Relaxed surfaces of SrNb3O6 (P6322)

Miller indices refer to the conventional cell with roughly a = 5.1 Å, c = 12.3 Å. A slab's termination, or an adsorbate's site, needn't be the most stable one. Unless it was free, the lattice is the bulk crystal's, which may come from another functional.

A (0001) slab (12 Nb, 24 O and 4 Sr atoms), relaxed in r2SCAN:
40
Lattice="5.0993 0 0 0 8.8322 0 0 0 27.9354" pbc="T T F"
Sr 5.075 5.884 8.002
O 0.845 1.496 9.605
O 3.434 2.988 9.617
O 0.825 4.43 9.567
O 3.392 5.9 9.573
O 0.847 7.326 9.565
O 3.404 8.793 9.614
Nb 1.687 0.03 10.797
Nb 4.24 1.43 10.787
Nb 1.75 2.931 10.792
Nb 4.219 4.435 10.864
Nb 1.688 5.862 10.861
Nb 4.265 7.379 10.863
O 0.837 1.501 12.052
O 3.428 2.932 12.071
O 0.843 4.375 12.073
O 3.387 5.908 12.101
O 0.877 7.37 12.078
O 3.376 8.825 12.079
Sr 0.02 2.943 13.957
Sr 2.53 7.359 13.978
O 4.262 1.492 15.835
O 1.673 2.954 15.857
O 4.273 4.409 15.857
O 1.713 5.917 15.883
O 4.22 7.348 15.864
O 1.707 8.792 15.863
Nb 3.429 0.019 17.071
Nb 0.862 1.446 17.074
Nb 3.384 2.962 17.072
Nb 0.862 4.447 17.138
Nb 3.409 5.846 17.148
Nb 0.799 7.347 17.143
O 4.245 4.377 18.322
O 1.705 5.912 18.331
O 4.215 7.404 18.319
O 1.725 0.014 18.368
O 4.257 1.484 18.362
O 1.702 2.91 18.37
Sr 2.574 1.468 19.934

A (11-23) slab (30 Nb, 60 O and 10 Sr atoms), relaxed in r2SCAN with the first 34 atoms held:
100
Lattice="8.8322 0 0 4.4161 14.6848 0 0 0 25.8314" pbc="T T F"
Sr 7.36 12.048 10.965
Nb 2.965 0.93 11.136
Nb 5.867 0.93 11.136
Nb 8.832 0.911 11.167
O 5.908 14.102 11.226
O 8.82 14.095 11.237
O 11.769 14.113 11.207
O 4.428 6.548 11.573
O 7.34 6.541 11.584
O 10.312 6.53 11.602
Sr 1.472 4.041 12.053
O 4.428 1.535 12.533
O 7.34 1.542 12.522
O 1.48 1.553 12.504
Nb 8.832 7.172 12.939
O 4.404 8.672 12.869
O 7.353 8.654 12.898
O 10.324 8.666 12.88
Nb 2.965 7.153 12.97
Nb 5.867 7.153 12.97
Sr 11.776 10.72 13.141
Nb 5.867 14.287 13.312
Nb 8.832 14.267 13.343
Nb 11.798 14.287 13.312
O 4.404 12.767 13.413
O 7.353 12.785 13.384
O 10.324 12.774 13.402
O 8.845 5.22 13.749
O 2.924 5.213 13.76
O 5.896 5.202 13.778
Sr 5.888 2.713 14.229
O 2.924 0.214 14.698
O 5.896 0.225 14.68
O 8.845 0.207 14.71
O 7.365 9.635 7.355
O 5.891 3.472 8.153
O 8.868 3.515 8.154
O 2.894 3.583 8.202
O 4.418 11.169 8.381
O 10.305 11.189 8.389
Sr 10.26 5.908 8.608
Nb 5.876 9.807 8.63
Nb 8.864 9.819 8.616
Nb 2.933 9.726 8.691
Sr 11.787 13.195 8.945
O 5.926 0.915 8.988
O 8.775 0.88 8.988
O 2.966 0.963 8.968
Nb 1.478 2.385 9.041
Nb 4.399 2.443 9.056
Nb 7.37 2.438 9.072
O 2.91 7.785 9.362
O 5.911 7.876 9.371
O 8.838 7.85 9.36
Sr 5.882 5.45 9.978
O 2.945 2.917 10.5
O 5.878 2.942 10.497
O 8.843 2.908 10.49
O 8.843 10.042 10.648
O 5.878 10.046 10.657
O 11.773 10.003 10.684
Nb 4.425 8.48 10.776
Nb 7.368 8.497 10.797
Nb 10.291 8.481 10.797
Nb 7.371 5.848 15.134
Nb 4.419 5.861 15.133
Nb 10.293 5.85 15.125
O 2.939 7.374 15.076
O 5.899 7.377 15.058
O 8.824 7.38 15.056
Sr 7.36 9.382 15.162
Nb 4.42 12.946 15.495
Nb 7.368 12.926 15.457
Nb 10.293 12.98 15.499
O 5.877 11.376 15.573
O 8.852 11.364 15.575
O 11.767 11.419 15.578
O 1.456 3.893 15.82
O 7.347 3.883 15.923
O 4.454 3.887 15.977
Sr 1.465 1.381 16.341
O 8.797 13.445 16.915
O 5.915 13.524 16.897
O 11.793 13.551 16.93
O 4.381 6.142 17.206
O 7.368 6.05 17.214
Nb 2.961 4.503 17.304
Nb 8.822 4.514 17.29
O 10.35 6 17.274
Sr 2.961 8.244 17.336
Nb 5.906 4.617 17.372
Nb 5.891 11.581 17.588
Nb 8.821 11.579 17.593
Nb 11.785 11.718 17.569
O 4.421 10.273 17.897
O 10.318 10.289 17.932
O 1.485 3.484 18.178
O 7.378 3.808 18.396
O 4.403 4.009 18.505
O 7.353 11.735 18.874

A (11-20) slab (30 Nb, 60 O and 10 Sr atoms), relaxed in r2SCAN:
100
Lattice="8.8322 0 0 0 12.5354 0 0 0 29.0226" pbc="T T F"
Nb 1.473 6.222 7.918
Nb 4.416 6.268 7.922
Nb 7.36 6.314 7.918
O 2.954 5.03 8.56
O 5.93 5.001 8.555
O 8.783 4.997 8.582
O 0.049 7.539 8.582
O 2.902 7.534 8.555
O 5.878 7.505 8.56
Sr 7.33 3.065 9.744
Sr 1.502 9.47 9.744
O 5.929 1.202 10.326
O 8.789 1.24 10.291
O 0.044 11.295 10.291
O 2.903 11.333 10.326
O 2.954 1.26 10.399
Nb 0 6.268 10.375
Nb 2.955 6.265 10.363
Nb 5.877 6.271 10.363
O 5.878 11.275 10.399
Nb 4.416 0 10.958
Nb 1.438 0.057 11.007
Nb 7.394 12.478 11.007
O 1.481 5.015 11.18
O 4.413 5.014 11.185
O 7.356 5.02 11.179
O 1.476 7.515 11.179
O 4.419 7.521 11.185
O 7.351 7.521 11.18
Sr 2.955 3.119 12.009
Sr 5.878 9.417 12.009
O 1.494 1.237 12.74
O 4.411 1.213 12.713
O 7.342 1.235 12.742
O 1.49 11.301 12.742
O 4.421 11.322 12.713
O 7.338 11.298 12.74
Nb 1.458 6.257 12.89
Nb 4.416 6.268 12.894
Nb 7.374 6.279 12.89
Nb 0 0 13.573
Nb 5.876 0.004 13.628
Nb 2.956 12.531 13.628
O 2.943 5.009 13.724
O 5.905 5.015 13.733
O 8.819 5.01 13.745
O 0.013 7.526 13.745
O 2.927 7.521 13.733
O 5.89 7.527 13.724
Sr 7.379 3.134 14.511
Sr 1.453 9.402 14.511
O 2.943 1.259 15.299
O 5.905 1.253 15.29
O 8.819 1.258 15.277
O 0.013 11.277 15.277
O 2.927 11.283 15.29
O 5.89 11.276 15.299
Nb 0 6.268 15.45
Nb 2.956 6.272 15.394
Nb 5.876 6.263 15.394
Nb 1.458 0.011 16.132
Nb 4.416 0 16.129
Nb 7.374 12.524 16.132
O 1.494 5.03 16.282
O 7.342 5.033 16.28
O 4.411 5.055 16.31
O 1.49 7.503 16.28
O 4.421 7.481 16.31
O 7.338 7.505 16.282
Sr 2.955 3.149 17.014
Sr 5.878 9.387 17.014
O 7.356 1.248 17.844
O 1.481 1.253 17.843
O 4.413 1.254 17.838
O 1.476 11.288 17.844
O 4.419 11.282 17.838
O 7.351 11.282 17.843
Nb 1.438 6.211 18.015
Nb 7.394 6.325 18.015
Nb 4.416 6.268 18.065
Nb 0 0 18.647
O 2.954 5.007 18.623
O 5.878 7.528 18.623
Nb 2.955 0.003 18.66
O 8.789 5.027 18.732
O 5.929 5.065 18.697
O 0.044 7.508 18.732
O 2.903 7.47 18.697
Nb 5.877 12.532 18.66
Sr 7.33 3.202 19.279
Sr 1.502 9.333 19.279
O 8.783 1.271 20.44
O 0.049 11.265 20.44
O 2.954 1.238 20.462
O 5.93 1.267 20.468
O 2.902 11.269 20.468
O 5.878 11.298 20.462
Nb 1.473 0.046 21.105
Nb 4.416 0 21.101
Nb 7.36 12.489 21.105

A (10-11) slab (18 Nb, 36 O and 6 Sr atoms), relaxed in r2SCAN with the first 22 atoms held:
60
Lattice="5.0993 0 0 2.5496 13.2906 0 0 0 28.0588" pbc="T T F"
O 4.252 2.299 11.865
O 5.933 11.525 12.028
Nb 0.838 3.459 12.318
O 3.397 8.686 12.597
O 4.231 4.642 12.704
Nb 6.811 9.874 12.972
O 1.716 1.799 13.284
Sr 2.55 6.422 13.339
O 3.418 11.038 13.412
Nb 3.424 2.977 13.686
O 5.968 8.206 13.959
Sr 5.099 12.823 14.033
O 1.716 4.155 14.088
Nb 4.262 9.371 14.4
O 4.231 1.312 14.668
O 5.946 10.558 14.775
Nb 0.838 2.495 15.054
O 3.384 7.719 15.343
O 4.252 3.655 15.507
Nb 6.775 8.888 15.768
O 1.702 0.832 16.03
O 3.384 10.058 16.194
O 1.729 3.479 7.845
Nb 3.11 4.653 8.183
O 5.854 9.951 8.495
O 1.788 5.985 8.56
Nb 4.497 11.212 8.935
O 4.244 3.171 9.076
O 5.868 12.483 9.29
Sr 5.319 7.747 9.406
Nb 5.922 4.327 9.543
O 4.261 5.55 9.7
O 3.435 9.625 9.753
Sr 4.927 0.944 10.02
Nb 6.834 10.783 10.227
O 1.647 2.704 10.527
O 3.385 12.005 10.502
Nb 3.379 3.922 10.934
O 5.977 9.136 11.199
O 1.674 5.133 11.294
Nb 4.246 10.322 11.644
Nb 3.394 2.023 16.426
O 5.931 7.216 16.784
O 1.661 3.211 16.859
Nb 4.232 8.425 17.122
Sr 5.059 4.978 17.492
O 5.966 9.628 17.565
O 4.282 0.337 17.652
Nb 0.838 1.558 17.797
Sr 2.709 11.385 18.055
O 4.263 2.699 18.317
O 3.385 6.777 18.319
Nb 1.697 7.974 18.513
O 4.349 13.178 18.747
O 3.361 9.147 19.005
Nb 3.117 1.215 19.164
O 5.797 6.356 19.439
O 1.727 2.368 19.512
Nb 4.487 7.661 19.874
O 5.897 8.803 20.213

A (11-22) slab (30 Nb, 60 O and 10 Sr atoms), relaxed in r2SCAN with the first 40 atoms held:
100
Lattice="8.8322 0 0 0 13.5329 0 0 0 26.7683" pbc="T T F"
O 1.48 5.364 11.312
O 4.428 5.351 11.344
O 7.34 5.356 11.332
O 0.012 9.184 11.951
O 2.924 9.179 11.963
O 5.896 9.171 11.983
Nb 1.451 3.569 12.423
Nb 7.381 3.569 12.423
Nb 4.416 3.555 12.457
O 2.936 2.098 12.736
Sr 7.36 0.021 12.828
O 5.908 2.09 12.756
O 8.82 2.085 12.768
Sr 5.888 6.787 12.828
O 2.936 11.476 12.921
O 5.908 11.484 12.901
O 8.82 11.489 12.889
Nb 1.451 10.006 13.233
Nb 4.416 10.02 13.199
Nb 7.381 10.006 13.233
O 0.012 4.391 13.706
O 2.924 4.395 13.693
O 5.896 4.404 13.674
O 1.48 8.21 14.345
O 4.428 8.223 14.313
O 7.34 8.218 14.325
Nb 0 2.594 14.819
Nb 2.965 2.608 14.785
Nb 5.867 2.608 14.785
O 1.492 1.129 15.117
O 4.404 1.124 15.13
O 7.353 1.137 15.098
Sr 1.472 5.826 15.19
Sr 2.944 12.593 15.19
O 1.492 10.524 15.263
O 4.404 10.528 15.251
O 7.353 10.515 15.283
Nb 2.965 9.045 15.595
Nb 5.867 9.045 15.595
Nb 0 9.059 15.561
O 2.967 11.585 7.32
Nb 1.491 5.279 7.761
Nb 4.385 5.26 7.764
Nb 7.4 5.317 7.772
O 2.945 3.884 8.027
O 5.947 3.87 7.966
O 8.813 3.857 7.999
O 5.907 13.278 8.041
O 0.031 13.225 8.065
Sr 7.404 1.721 8.329
Nb 1.458 11.915 8.547
Nb 4.463 12.024 8.519
Sr 5.772 8.654 8.553
Nb 7.358 11.89 8.595
O 0.02 6.302 8.84
O 2.956 6.307 8.819
O 5.886 6.267 8.827
O 7.346 10.094 9.59
O 1.499 10.151 9.573
O 4.368 10.197 9.572
Nb 0.003 4.481 10.097
Nb 2.961 4.48 10.095
Nb 5.876 4.467 10.084
O 1.481 3.01 10.403
O 4.405 2.991 10.422
O 7.365 3.005 10.389
Sr 1.464 7.749 10.519
O 1.444 12.485 10.509
O 4.422 12.514 10.509
O 7.358 12.466 10.526
Sr 2.923 0.962 10.665
Nb 0.003 10.964 10.859
Nb 2.949 10.993 10.901
Nb 5.87 10.982 10.887
O 1.513 3.413 16.035
O 4.441 3.367 16.089
O 7.305 3.414 16.079
O 5.865 7.228 16.577
O 0.035 7.239 16.712
O 2.934 7.227 16.675
Nb 1.414 1.629 17.247
Nb 7.429 1.621 17.227
O 2.945 0.222 17.301
O 8.808 0.169 17.34
Nb 4.416 1.543 17.279
O 5.943 0.201 17.393
Sr 7.38 11.74 17.38
Sr 5.819 4.824 17.561
O 2.947 9.561 17.609
O 8.8 9.633 17.574
O 5.933 9.518 17.681
Nb 7.379 8.045 17.941
Nb 4.405 8.067 17.941
Nb 1.485 8.169 17.989
O 2.993 2.483 18.163
O 5.887 2.517 18.226
O 8.831 2.433 18.305
O 5.899 7.199 18.971
O 2.957 7.54 19.127
O 8.819 7.735 19.195

A (11-21) slab (30 Nb, 60 O and 10 Sr atoms), relaxed in r2SCAN with the first 33 atoms held:
100
Lattice="8.8322 0 0 4.4161 12.7921 0 0 0 27.6962" pbc="T T F"
O 4.404 12.321 11.888
O 7.353 12.314 11.922
O 10.324 12.318 11.901
Nb 5.867 10.926 12.501
Nb 8.832 10.934 12.465
Nb 11.798 10.926 12.501
Sr 10.304 7.688 12.697
Nb 8.832 4.443 12.929
Nb 2.965 4.45 12.893
Nb 5.867 4.45 12.893
O 1.492 3.059 13.493
O 4.404 3.056 13.506
O 7.353 3.063 13.472
Sr 2.944 1.038 13.946
O 5.896 9.367 13.925
O 8.845 9.374 13.891
O 11.756 9.371 13.904
O 4.428 5.495 14.002
O 7.34 5.498 13.989
O 10.312 5.502 13.968
O 5.908 11.81 14.4
O 8.82 11.813 14.387
O 11.769 11.806 14.421
Nb 4.416 10.425 14.963
Nb 7.381 10.418 14.999
Nb 10.283 10.418 14.999
Sr 5.888 7.18 15.195
Nb 1.451 3.942 15.392
Nb 4.416 3.935 15.428
Nb 7.381 3.942 15.392
O 8.82 2.548 16.004
O 2.936 2.555 15.97
O 5.908 2.55 15.991
O 10.297 6.422 7.055
Nb 5.898 5.374 8.026
Nb 8.824 5.428 8.002
Nb 2.941 5.47 7.998
O 1.51 4.058 8.418
O 4.387 4.03 8.461
O 7.354 4.069 8.479
Sr 10.31 8.595 8.776
O 4.39 6.556 8.921
O 7.401 6.561 8.92
O 8.865 10.38 9.031
O 5.879 10.356 9.078
O 11.729 10.409 9.062
Sr 2.931 1.93 9.18
O 1.513 0.006 9.515
O 4.367 0.037 9.491
O 7.372 0.029 9.583
Nb 4.437 11.483 9.915
Nb 7.369 11.425 9.966
Nb 10.269 11.553 9.957
Sr 5.883 8.241 10.288
Nb 10.293 4.919 10.425
Nb 4.404 4.952 10.428
Nb 7.383 4.956 10.43
O 2.948 3.546 10.972
O 8.821 3.546 10.998
O 5.897 3.572 10.987
O 10.316 9.872 11.348
O 4.412 9.91 11.375
O 7.347 9.88 11.399
Sr 7.366 1.54 11.482
O 2.906 6.029 11.454
O 5.885 6.026 11.46
O 8.871 6.03 11.47
Sr 7.325 0.549 16.42
O 4.426 8.861 16.403
O 7.351 8.859 16.427
O 8.841 4.926 16.52
O 2.913 4.97 16.502
O 5.934 4.959 16.459
O 10.296 8.851 16.451
O 4.401 11.315 16.887
O 7.366 11.311 16.919
O 10.305 11.307 16.911
Nb 5.869 9.936 17.462
Nb 8.832 9.928 17.463
Nb 11.788 9.926 17.461
Sr 10.276 6.611 17.711
Nb 2.989 3.417 17.947
Nb 5.824 3.447 18.004
Nb 8.857 3.353 18.022
O 7.361 2.062 18.298
O 1.524 2.036 18.405
O 4.394 2.012 18.35
Sr 2.954 0.146 18.727
O 7.406 4.443 18.714
O 10.304 4.469 18.822
O 4.418 4.414 18.885
O 2.898 8.362 19.013
O 5.873 8.385 18.977
O 8.883 8.361 19.03
O 5.924 10.837 19.476
O 8.773 10.835 19.497
O 11.788 10.82 19.456
Nb 7.327 9.417 19.858
Nb 4.417 9.472 19.866
Nb 10.327 9.541 19.884

A (10-10) slab (18 Nb, 36 O and 6 Sr atoms), relaxed in r2SCAN:
60
Lattice="5.0993 0 0 0 12.5354 0 0 0 28.6729" pbc="T T F"
O 1.716 4.981 8.007
Nb 3.035 6.373 7.998
O 1.616 7.545 8.008
O 0.866 1.251 9.133
O 4.123 5.042 9.223
O 0.812 11.16 9.243
Nb 4.581 12.49 9.197
O 4.157 7.515 9.27
Nb 0.714 6.253 9.377
Sr 2.34 3.179 9.547
O 3.466 1.201 10.411
O 3.489 11.286 10.478
Nb 1.801 12.491 10.592
O 1.57 5.016 10.819
Nb 3.289 6.275 10.85
O 1.565 7.518 10.795
Sr 5.052 9.369 10.798
O 0.952 1.283 11.995
O 0.947 11.282 12.031
Nb 4.338 0.014 12.056
O 4.123 7.552 12.25
O 4.13 5 12.257
Nb 0.73 6.283 12.286
Nb 1.811 0.023 13.48
O 3.52 1.275 13.469
O 3.506 11.27 13.478
Sr 5.085 3.163 13.688
O 1.577 5.018 13.735
Nb 3.278 6.27 13.727
O 1.589 7.553 13.732
Nb 4.371 0.003 14.945
O 0.961 1.286 14.941
O 0.972 11.286 14.938
Sr 2.564 9.431 14.984
O 4.143 5.003 15.195
Nb 0.739 6.291 15.193
O 4.129 7.543 15.204
Nb 1.82 0.015 16.387
O 3.526 1.284 16.423
O 3.518 11.268 16.416
O 1.603 5.015 16.642
Nb 3.311 6.282 16.617
O 1.598 7.55 16.678
Nb 4.36 0.008 17.823
O 0.984 1.25 17.878
Sr 2.597 3.101 17.875
O 0.979 11.283 17.854
Nb 0.749 6.223 18.081
O 4.16 5.018 18.195
O 4.183 7.469 18.262
Sr 0.21 9.447 19.126
Nb 1.836 12.521 19.296
O 3.492 1.248 19.403
O 1.737 4.892 19.43
Nb 3.068 6.222 19.476
O 1.684 7.519 19.54
O 3.526 11.31 19.45
Nb 4.614 0.105 20.675
O 0.934 1.277 20.664
O 0.834 11.249 20.666

A (0001) slab (6 Nb, 12 O and 2 Sr atoms), relaxed in r2SCAN with the first 7 atoms held:
20
Lattice="5.0993 0 0 -2.5496 4.4161 0 0 0 26.046" pbc="T T F"
Sr 2.55 1.472 12.078
O 3.384 0.012 13.968
O 0.868 1.48 13.968
O 3.397 2.924 13.968
Nb 1.675 0 15.212
Nb -0.838 1.451 15.212
Nb 1.712 2.965 15.212
O 1.74 0.071 7.765
O 4.168 1.472 7.765
O 1.741 2.873 7.765
Nb 0.745 1.472 8.905
Nb -1.647 3.035 8.905
Nb 0.902 4.325 8.905
O 1.735 0.062 10.174
O 4.178 1.472 10.174
O 1.736 2.882 10.174
O 0.85 1.484 16.5
O -1.69 2.938 16.5
O 0.84 4.411 16.5
Sr 0 2.944 18.136

A (10-14) slab (30 Nb, 60 O and 10 Sr atoms), relaxed in r2SCAN with the first 33 atoms held:
100
Lattice="5.0993 0 0 0 21.6603 0 0 0 27.6597" pbc="T T F"
O 0.847 5.318 11.983
O 4.231 16.158 11.975
Nb 1.675 7.255 12.134
Nb 3.424 18.085 12.134
O 0.847 9.192 12.285
O 4.231 20.012 12.293
O 3.418 4.14 12.819
O 1.702 14.98 12.811
Nb 4.262 6.071 12.974
Sr 0 11.469 12.986
Nb 0.838 16.902 12.974
O 1.716 18.815 13.142
O 3.384 7.965 13.156
O 0.834 2.943 13.668
O 4.265 13.753 13.682
Sr 2.55 21.099 13.838
Nb 1.712 4.836 13.85
Nb 3.387 15.666 13.85
O 0.868 6.768 14.005
O 4.252 17.588 14.012
O 3.397 1.716 14.538
O 1.681 12.556 14.531
Nb 4.225 3.653 14.69
Nb 0.874 14.483 14.69
O 3.397 5.59 14.841
O 1.681 16.41 14.848
O 0.868 0.538 15.374
O 4.252 11.378 15.367
Nb 1.712 2.47 15.529
Sr 2.55 7.868 15.542
Nb 3.387 13.3 15.529
O 0.834 4.363 15.712
O 4.265 15.214 15.697
O 2.252 1.605 7.282
O 3.101 12.371 7.316
O 1.44 4.571 7.877
Nb 1.029 2.842 8.255
Nb 4.331 13.545 8.28
O 0.886 10.151 8.512
O 3.924 15.403 8.47
O 4.315 20.941 8.512
Nb 3.536 1.137 8.664
Nb 1.677 11.992 8.684
Sr 2.507 6.522 8.9
O 1.064 13.957 8.887
Sr 0.476 17.198 8.854
O 4.357 3.034 8.953
O 3.424 8.867 9.358
O 1.665 19.668 9.374
Nb 4.318 10.758 9.547
Nb 0.863 21.563 9.564
O 1.81 2.091 9.797
O 3.481 12.793 9.816
O 0.876 7.705 10.224
O 4.268 18.527 10.239
Nb 1.731 9.639 10.402
Nb 3.412 20.447 10.371
O 4.309 0.724 10.557
O 0.874 11.577 10.576
Sr 2.584 14.903 10.666
O 1.686 17.305 11.033
O 3.386 6.512 11.095
Nb 4.259 8.433 11.272
Nb 0.855 19.282 11.293
O 3.456 10.383 11.402
O 1.729 21.211 11.411
Sr 5.001 2.94 11.461
Sr 0.094 17.593 16.226
O 3.352 20.969 16.234
O 1.747 10.163 16.287
Nb 4.246 1.232 16.394
Nb 0.858 12.103 16.412
O 3.396 3.165 16.555
O 1.705 14.035 16.577
O 0.775 19.791 17.092
O 4.32 8.966 17.167
Nb 1.666 0.074 17.288
Nb 3.439 10.94 17.28
O 0.815 2.012 17.408
O 4.249 12.873 17.432
O 1.9 7.809 17.903
O 3.283 18.408 17.868
Sr 4.865 4.13 18.146
Nb 0.898 9.83 18.149
Nb 4.215 20.604 18.087
O 3.39 0.781 18.255
O 1.749 11.724 18.312
O 0.737 17.475 18.698
Sr 2.616 14.055 18.779
Nb 1.555 19.371 18.996
Nb 3.596 8.669 19.059
O 0.764 21.211 19.129
O 4.362 6.705 19.155
O 4.334 10.497 19.18
O 1.628 5.242 19.272
Nb 1.127 6.968 19.416
Nb 4.072 17.685 19.422
O 3.691 15.954 19.831
O 2.838 18.916 20.377
O 2.238 8.173 20.464

A (20-21) slab (30 Nb, 60 O and 10 Sr atoms), relaxed in r2SCAN with the first 37 atoms held:
100
Lattice="5.0993 0 0 2.5496 25.4568 0 0 0 26.3105" pbc="T T F"
Nb 3.387 5.155 11.137
O 3.418 22.956 11.297
O 1.702 6.373 11.394
Nb 6.811 24.176 11.541
O 4.265 16.524 11.679
O 3.397 25.409 11.717
Nb 5.974 17.752 11.883
O 3.397 10.095 12.049
O 4.265 18.98 12.087
Nb 1.712 11.328 12.224
O 4.252 3.674 12.372
O 3.418 12.548 12.469
Nb 0.838 4.892 12.629
O 5.933 22.701 12.742
O 4.231 6.123 12.816
Sr 5.099 14.41 12.789
Nb 4.225 23.925 12.97
O 1.681 16.27 13.124
Sr 2.55 7.982 13.151
O 5.933 25.148 13.198
Nb 3.387 17.5 13.312
O 5.968 9.844 13.472
O 6.802 18.719 13.568
Nb 4.262 11.065 13.716
O 1.716 3.413 13.854
O 5.946 12.298 13.891
Nb 3.424 4.641 14.058
O 3.397 22.44 14.224
O 1.716 5.868 14.261
Nb 6.811 23.673 14.399
O 4.252 16.019 14.547
O 3.418 24.894 14.643
Nb 5.937 17.238 14.803
O 3.384 9.59 14.917
Sr 2.55 1.299 14.964
O 4.231 18.468 14.991
Nb 1.675 10.813 15.145
O 5.881 10.714 7.756
Nb 4.544 12.037 8.033
O 1.736 4.285 8.182
O 5.899 13.373 8.178
Nb 3.127 5.479 8.336
O 1.807 6.853 8.534
O 3.377 23.348 8.557
Nb 7.058 24.514 8.721
Sr 2.551 15.085 8.752
O 4.357 16.852 8.819
O 0.723 0.42 8.947
Sr 5.301 8.706 9.013
O 3.478 10.577 9.094
Nb 5.702 18.173 9.093
O 4.369 19.502 9.269
O 4.259 4.149 9.438
Nb 1.782 11.793 9.353
O 3.442 13.038 9.524
Nb 0.836 5.36 9.743
O 4.271 6.591 9.728
O 5.939 23.187 9.823
Nb 4.278 24.426 10.099
O 3.418 0.173 10.151
O 1.72 16.759 10.199
Nb 3.38 17.997 10.44
Sr 5.068 2.065 10.647
O 6.004 10.321 10.583
O 6.787 19.219 10.563
Nb 4.272 11.558 10.838
O 1.663 3.899 10.958
O 5.99 12.822 11
Sr 5.09 21.086 11.007
O 4.235 3.152 15.29
Sr 2.533 20.32 15.314
O 3.417 12.057 15.368
Nb 0.868 4.396 15.465
O 4.255 5.633 15.721
O 5.971 22.218 15.794
Nb 4.28 23.421 15.84
O 5.941 24.659 16.115
O 1.717 15.792 16.188
Nb 3.381 17.017 16.204
O 5.928 9.334 16.466
O 6.809 18.234 16.497
Nb 4.273 10.582 16.592
O 1.726 2.897 16.776
Nb 3.386 4.15 16.918
O 5.97 11.802 16.871
Sr 2.723 13.678 16.933
O 3.274 21.977 16.997
Nb 7.063 23.346 17.221
O 1.693 5.323 17.271
Sr 4.959 7.239 17.325
O 4.354 15.513 17.404
O 3.388 24.503 17.38
Nb 5.67 16.895 17.595
O 3.288 9.023 17.772
O 4.285 18.095 17.766
Nb 1.928 10.346 17.931
O 4.287 2.639 18.033
Nb 0.611 3.79 18.247
O 3.283 11.659 18.186
O 4.39 5.16 18.493

A (10-10) slab (18 Nb, 36 O and 6 Sr atoms), relaxed in r2SCAN with the first 20 atoms held:
60
Lattice="5.0993 0 0 0 12.5354 0 0 0 27.2098" pbc="T T F"
Nb 1.712 0 12.116
O 3.418 1.244 12.145
Sr 0 3.134 12.137
O 1.681 5.023 12.145
Nb 3.387 6.268 12.116
O 1.702 7.512 12.157
O 3.397 11.291 12.157
Nb 4.262 0 13.631
O 0.847 1.244 13.589
O 4.252 5.023 13.589
Nb 0.838 6.268 13.631
O 4.231 7.512 13.602
Sr 2.55 9.402 13.609
O 0.868 11.291 13.602
Nb 1.675 0 15.081
O 3.384 1.244 15.094
O 1.716 5.023 15.094
Nb 3.424 6.268 15.081
O 1.716 7.512 15.069
O 3.384 11.291 15.069
Nb 4.537 0.024 7.848
O 0.789 1.362 7.798
O 4.31 4.905 7.798
Nb 0.563 6.244 7.848
O 4.328 7.576 7.818
O 0.771 11.227 7.818
Sr 2.55 3.134 8.034
O 3.415 1.24 9.138
O 1.684 5.028 9.138
O 1.653 7.491 9.109
O 3.446 11.312 9.109
Nb 3.351 6.278 9.226
Nb 1.749 12.526 9.226
Sr 0 9.402 9.33
Nb 4.259 0.001 10.715
O 0.878 1.27 10.655
O 4.221 4.998 10.655
Nb 0.84 6.267 10.715
O 4.215 7.526 10.651
O 0.884 11.277 10.651
Nb 4.226 0.001 16.504
O 0.855 1.258 16.549
Sr 2.55 3.134 16.523
O 4.245 5.01 16.549
Nb 0.874 6.266 16.504
O 4.27 7.526 16.576
O 0.829 11.277 16.576
Nb 1.699 0.002 17.971
Nb 3.4 6.266 17.971
Sr 0 9.402 17.973
O 3.355 1.267 18.08
O 1.744 5.001 18.08
O 1.712 7.454 18.192
O 3.387 11.349 18.192
O 0.819 1.335 19.311
O 4.28 4.933 19.311
Nb 4.496 0.175 19.363
Nb 0.603 6.093 19.363
O 4.399 7.487 19.377
O 0.701 11.316 19.377
